Relaxed structures from a DFT study of Al(CH3) adsorbed on Cu(111)

They can include metastable forms and reference structures, such as a clean host or a free molecule. Learned potentials proposed many of the starting structures, and made any amorphous part.

A slab (AlCCu64H3), relaxed in rev-vdW-DF2 with the first 32 atoms held:
69
Lattice="10.2041 0 0 -5.102 8.837 0 0 0 22.5" pbc="T T F"
Cu 1.276 0.736 6
Cu 3.826 0.736 6
Cu 6.378 0.736 6
Cu 8.929 0.736 6
Cu 0 2.946 6
Cu 2.551 2.946 6
Cu 5.102 2.946 6
Cu 7.653 2.946 6
Cu -1.276 5.155 6
Cu 1.275 5.155 6
Cu 3.826 5.155 6
Cu 6.378 5.155 6
Cu -2.551 7.364 6
Cu 0 7.364 6
Cu 2.551 7.364 6
Cu 5.102 7.364 6
Cu 0 0 8.083
Cu 2.551 0 8.083
Cu 5.102 0 8.083
Cu 7.653 0 8.083
Cu -1.276 2.209 8.083
Cu 1.275 2.209 8.083
Cu 3.826 2.209 8.083
Cu 6.378 2.209 8.083
Cu -2.551 4.418 8.083
Cu 0 4.418 8.083
Cu 2.551 4.418 8.083
Cu 5.102 4.418 8.083
Cu -3.827 6.628 8.083
Cu -1.276 6.628 8.083
Cu 1.276 6.628 8.083
Cu 3.826 6.628 8.083
Cu -0.031 1.491 10.133
Cu 2.517 1.495 10.148
Cu 7.624 1.49 10.149
Cu 5.066 5.909 10.148
Cu -3.859 8.12 10.131
Cu 3.795 8.118 10.133
Cu 5.069 1.492 10.156
Cu -1.305 3.698 10.162
Cu 1.241 3.7 10.162
Cu 3.792 3.702 10.151
Cu 6.345 3.701 10.156
Cu -2.586 5.915 10.165
Cu -0.032 5.91 10.159
Cu 2.518 5.912 10.162
Cu -1.314 8.119 10.165
Cu 1.247 8.118 10.162
Cu 1.259 0.775 12.202
Cu 3.791 0.762 12.222
Cu 6.336 0.761 12.221
Cu 8.872 0.769 12.213
Cu -0.038 2.958 12.245
Cu 2.516 2.974 12.226
Cu 5.061 2.969 12.222
Cu 7.611 2.969 12.221
Cu -1.313 5.178 12.221
Cu 1.235 5.178 12.228
Cu 3.785 5.171 12.226
Cu 6.338 5.173 12.223
Cu -0.039 7.385 12.221
Cu 2.521 7.391 12.245
Cu 5.061 7.359 12.202
Cu -2.603 7.394 12.252
Al 10.192 0.007 14.114
C 10.189 0.009 16.066
H -0.492 0.922 16.453
H 4.533 7.977 16.454
H -4.089 8.801 16.456

A slab (AlCCu64H3), relaxed in rev-vdW-DF2 with the first 32 atoms held:
69
Lattice="10.2041 0 0 -5.102 8.837 0 0 0 22.5" pbc="T T F"
Cu 1.276 0.736 6
Cu 3.826 0.736 6
Cu 6.378 0.736 6
Cu 8.929 0.736 6
Cu 0 2.946 6
Cu 2.551 2.946 6
Cu 5.102 2.946 6
Cu 7.653 2.946 6
Cu -1.276 5.155 6
Cu 1.275 5.155 6
Cu 3.826 5.155 6
Cu 6.378 5.155 6
Cu -2.551 7.364 6
Cu 0 7.364 6
Cu 2.551 7.364 6
Cu 5.102 7.364 6
Cu 0 0 8.083
Cu 2.551 0 8.083
Cu 5.102 0 8.083
Cu 7.653 0 8.083
Cu -1.276 2.209 8.083
Cu 1.275 2.209 8.083
Cu 3.826 2.209 8.083
Cu 6.378 2.209 8.083
Cu -2.551 4.418 8.083
Cu 0 4.418 8.083
Cu 2.551 4.418 8.083
Cu 5.102 4.418 8.083
Cu -3.827 6.628 8.083
Cu -1.276 6.628 8.083
Cu 1.276 6.628 8.083
Cu 3.826 6.628 8.083
Cu 7.62 1.488 10.149
Cu 1.246 8.121 10.149
Cu 3.795 8.119 10.109
Cu -0.031 1.491 10.151
Cu 2.515 1.493 10.161
Cu 5.074 1.489 10.164
Cu -1.307 3.7 10.158
Cu 1.243 3.701 10.155
Cu 3.791 3.704 10.161
Cu 6.343 3.701 10.158
Cu -2.585 5.911 10.158
Cu -0.031 5.91 10.158
Cu 2.519 5.909 10.151
Cu 5.064 5.911 10.152
Cu -3.863 8.124 10.152
Cu -1.309 8.121 10.158
Cu 1.228 0.756 12.245
Cu 3.787 0.76 12.221
Cu 8.892 0.787 12.204
Cu -0.036 2.974 12.227
Cu 2.511 2.969 12.227
Cu 5.062 2.968 12.221
Cu 7.613 2.971 12.221
Cu -1.314 5.177 12.224
Cu 1.233 5.172 12.227
Cu 3.786 5.186 12.245
Cu 6.34 5.175 12.222
Cu -2.587 7.387 12.222
Cu -0.042 7.386 12.221
Cu 2.489 7.37 12.204
Cu 5.08 7.377 12.211
Cu 6.35 0.752 12.251
Al 3.764 8.138 14.114
C 3.773 8.135 16.066
H 3.986 7.126 16.451
H 2.797 8.456 16.461
H 4.543 8.82 16.451
